Relaxed crystal structures

LiPr2IrO6 (P21/c), relaxed in r2SCAN:
{"group": "P2_1/c", "cell": {"a": 5.449, "b": 5.699, "c": 9.432, "beta": 123.79}, "sites": [["Li", "2a", 0, 0, 0], ["Pr", "4e", 0.2321, 0.0637, 0.746], ["Ir", "2d", 0.5, 0, 0.5], ["O", "4e", 0.1586, 0.1938, 0.4538], ["O", "4e", 0.2712, 0.7176, 0.4553], ["O", "4e", 0.3374, 0.0217, 0.2525]]}

Sr2ScIrO6 (P21/c), relaxed in r2SCAN:
{"group": "P2_1/c", "cell": {"a": 5.659, "b": 5.629, "c": 9.788, "beta": 125.42}, "sites": [["Sc", "2a", 0, 0, 0], ["Sr", "4e", 0.2482, 0.0144, 0.7505], ["Ir", "2d", 0.5, 0, 0.5], ["O", "4e", 0.2119, 0.2224, 0.4751], ["O", "4e", 0.2534, 0.7357, 0.4751], ["O", "4e", 0.3051, 0.0041, 0.2569]]}

K3YIr2O9 (P-3m1), relaxed in r2SCAN:
{"group": "P-3m1", "cell": {"a": 5.698, "c": 7.038}, "sites": [["Y", "1a", 0, 0, 0], ["Ir", "2d", "1/3", "2/3", 0.3439], ["K", "1b", 0, 0, 0.5], ["K", "2d", "1/3", "2/3", 0.8299], ["O", "3f", 0.5, 0, 0.5], ["O", "6i", 0.1789, 0.8211, 0.1886]]}

K3NdIr2O9 (P-3m1), relaxed in r2SCAN:
{"group": "P-3m1", "cell": {"a": 5.761, "c": 7.202}, "sites": [["K", "1a", 0, 0, 0], ["K", "2d", "1/3", "2/3", 0.3227], ["Nd", "1b", 0, 0, 0.5], ["Ir", "2d", "1/3", "2/3", 0.8493], ["O", "3e", 0.5, 0, 0], ["O", "6i", 0.1815, 0.8185, 0.6968]]}

K3NdIr2O9 (P63/mmc), relaxed in r2SCAN:
{"group": "P6_3/mmc", "cell": {"a": 5.99, "c": 14.97}, "sites": [["Nd", "2a", 0, 0, 0], ["K", "2b", 0, 0, 0.25], ["K", "4f", "1/3", "2/3", 0.8837], ["Ir", "4f", "1/3", "2/3", 0.1571], ["O", "6h", 0.4717, 0.9434, 0.25], ["O", "12k", 0.1804, 0.3608, 0.0916]]}

K3YIr2O9 (P63/mmc), relaxed in r2SCAN:
{"group": "P6_3/mmc", "cell": {"a": 5.919, "c": 14.522}, "sites": [["Y", "2a", 0, 0, 0], ["K", "2b", 0, 0, 0.25], ["K", "4f", "1/3", "2/3", 0.8934], ["Ir", "4f", "1/3", "2/3", 0.1543], ["O", "6h", 0.4728, 0.9456, 0.25], ["O", "12k", 0.1782, 0.3564, 0.0867]]}

Na3ScIr2O9 (C2/c), relaxed in r2SCAN:
{"group": "C2/c", "cell": {"a": 9.391, "b": 5.434, "c": 13.378, "beta": 90.78}, "sites": [["Sc", "4a", 0, 0, 0], ["Ir", "8f", 0.3325, 0.0017, 0.1679], ["Na", "4e", 0, -0.0155, 0.25], ["Na", "8f", 0.3343, 0.0139, 0.4185], ["O", "4e", 0, 0.4015, 0.25], ["O", "8f", 0.2818, 0.2459, 0.2673], ["O", "8f", 0.1733, 0.0879, 0.0891], ["O", "8f", 0.8838, 0.2645, 0.0731], ["O", "8f", 0.9454, 0.7383, 0.1057]]}

Na3ScIr2O9 (P-3m1), relaxed in r2SCAN:
{"group": "P-3m1", "cell": {"a": 5.509, "c": 6.753}, "sites": [["Sc", "1a", 0, 0, 0], ["Ir", "2d", "1/3", "2/3", 0.337], ["Na", "1b", 0, 0, 0.5], ["Na", "2d", "1/3", "2/3", 0.8444], ["O", "3f", 0.5, 0, 0.5], ["O", "6i", 0.1737, 0.8263, 0.1772]]}

Na2Ba2Ir2O9 (C2/c), relaxed in r2SCAN:
{"group": "C2/c", "cell": {"a": 9.881, "b": 5.694, "c": 14.201, "beta": 89.65}, "sites": [["Na", "4a", 0, 0, 0], ["Ir", "8f", 0.334, -0.0001, 0.1703], ["Na", "4e", 0, 0.011, 0.25], ["Ba", "8f", 0.3328, 0.0019, 0.4164], ["O", "4e", 0, 0.4702, 0.25], ["O", "8f", 0.2468, 0.2258, 0.2599], ["O", "8f", 0.1806, 0.0157, 0.0947], ["O", "8f", 0.9114, 0.289, 0.0852], ["O", "8f", 0.9129, 0.7522, 0.1079]]}

Sr2InIrO6 (P21/c), relaxed in r2SCAN:
{"group": "P2_1/c", "cell": {"a": 5.683, "b": 5.724, "c": 9.929, "beta": 125.55}, "sites": [["In", "2a", 0, 0, 0], ["Sr", "4e", 0.2449, 0.0342, 0.7511], ["Ir", "2d", 0.5, 0, 0.5], ["O", "4e", 0.198, 0.2009, 0.4663], ["O", "4e", 0.2515, 0.7229, 0.4568], ["O", "4e", 0.3318, 0.0202, 0.259]]}

K3YIr2O9 (P-3m1), relaxed in HSE06:
{"group": "P-3m1", "cell": {"a": 5.686, "c": 7.026}, "sites": [["Y", "1a", 0, 0, 0], ["Ir", "2d", "1/3", "2/3", 0.3422], ["K", "1b", 0, 0, 0.5], ["K", "2d", "1/3", "2/3", 0.8274], ["O", "3f", 0.5, 0, 0.5], ["O", "6i", 0.1796, 0.8204, 0.1894]]}

K3YIr2O9 (P63/mmc), relaxed in HSE06:
{"group": "P6_3/mmc", "cell": {"a": 5.924, "c": 14.469}, "sites": [["Y", "2a", 0, 0, 0], ["K", "2b", 0, 0, 0.25], ["K", "4f", "1/3", "2/3", 0.8906], ["Ir", "4f", "1/3", "2/3", 0.1542], ["O", "6h", 0.4716, 0.9432, 0.25], ["O", "12k", 0.1788, 0.3576, 0.0875]]}

K3InIr2O9 (P-3m1), relaxed in r2SCAN:
{"group": "P-3m1", "cell": {"a": 5.624, "c": 6.925}, "sites": [["K", "1a", 0, 0, 0], ["K", "2d", "1/3", "2/3", 0.3339], ["In", "1b", 0, 0, 0.5], ["Ir", "2d", "1/3", "2/3", 0.8388], ["O", "3e", 0.5, 0, 0], ["O", "6i", 0.1753, 0.8247, 0.6828]]}

K3YIr2O9 (P-6m2), relaxed in r2SCAN:
{"group": "P-6m2", "cell": {"a": 5.795, "c": 7.565}, "sites": [["Y", "1a", 0, 0, 0], ["K", "1b", 0, 0, 0.5], ["Ir", "2h", "1/3", "2/3", 0.3138], ["K", "2i", "2/3", "1/3", 0.2579], ["O", "3k", 0.4752, 0.5248, 0.5], ["O", "6n", 0.1736, 0.8264, 0.187]]}

K3YIr2O9 (P63/mmc), relaxed in r2SCAN:
{"group": "P6_3/mmc", "cell": {"a": 5.782, "c": 28.718}, "sites": [["K", "2a", 0, 0, 0], ["K", "2b", 0, 0, 0.25], ["K", "4f", "2/3", "1/3", 0.0795], ["K", "4f", "1/3", "2/3", 0.1759], ["Y", "4e", 0, 0, 0.12], ["Ir", "4f", "1/3", "2/3", 0.0381], ["Ir", "4f", "2/3", "1/3", 0.2017], ["O", "6g", 0.5, 0, 0], ["O", "12k", 0.1803, 0.3606, 0.0757], ["O", "12k", 0.8238, 0.6476, 0.1668], ["O", "6h", 0.5242, 0.0484, 0.25]]}
